Relaxed structures from a DFT study of the gas-phase reaction Al(CH3)3 + cyclo[OSiH2OSiH2OSiH2OSiH2] → Al(OSiH2OSiH2OSiH2OSiH2CH3)(CH3)2; second reactant: a molecular model of a siloxane ring of four Si, surface modeled: silica

They can include metastable forms and fragments. Learned potentials proposed many of the starting structures.

A free molecule (1 Al, 3 C, 17 H, 4 O and 4 Si atoms, singlet), relaxed in ωB97X-D3(BJ):
29
pbc="F F F"
Al -0.923 -0.078 -1.136
C -0.946 -0.463 -3.051
H -0.715 -1.519 -3.275
H -0.217 0.158 -3.6
H -1.937 -0.256 -3.492
C -1.914 -1.175 0.156
H -1.775 -2.263 0.029
H -1.667 -0.926 1.203
H -2.997 -0.988 0.042
C 1.505 -2.279 1.442
H 1.842 -3.307 1.646
H 0.498 -2.149 1.867
H 2.191 -1.585 1.954
Si 1.481 -1.952 -0.379
H 0.514 -2.789 -1.117
H 2.826 -2.067 -0.988
O 0.966 -0.352 -0.632
Si 1.876 1.001 -0.184
H 3.256 0.468 -0.111
H 1.744 2.032 -1.22
O 1.479 1.493 1.301
Si 0.261 1.915 2.323
H -0.402 0.66 2.754
H 0.876 2.618 3.467
O -0.801 2.91 1.604
Si -1.6 2.764 0.162
H -1.513 4.082 -0.512
H -3.017 2.429 0.46
O -0.891 1.616 -0.712

The reactants' complex (1 Al, 3 C, 17 H, 4 O and 4 Si atoms, singlet), relaxed in ωB97X-D3(BJ):
29
pbc="F F F"
Al -0.798 -1.317 -0.551
C 0.752 -2.536 -0.621
H 1.645 -2.226 -0.052
H 0.422 -3.488 -0.163
H 1.077 -2.783 -1.645
C -2.154 -1.555 -1.958
H -2.593 -2.568 -1.899
H -2.997 -0.846 -1.898
H -1.719 -1.467 -2.97
C -1.41 -0.806 1.258
H -2.132 0.028 1.29
H -0.59 -0.563 1.955
H -1.935 -1.671 1.703
O 2.45 0.388 0.113
Si 2.342 0.449 1.746
H 3.661 0.875 2.257
H 1.957 -0.882 2.256
O 1.229 1.545 2.2
Si -0.008 2.57 1.964
H -1.173 2.135 2.76
H 0.428 3.934 2.331
O -0.41 2.614 0.374
Si -0.915 1.818 -0.941
H -0.686 2.67 -2.124
H -2.305 1.357 -0.829
O 0.047 0.447 -1.124
Si 1.718 0.528 -1.319
H 2.135 -0.533 -2.244
H 1.958 1.882 -1.868
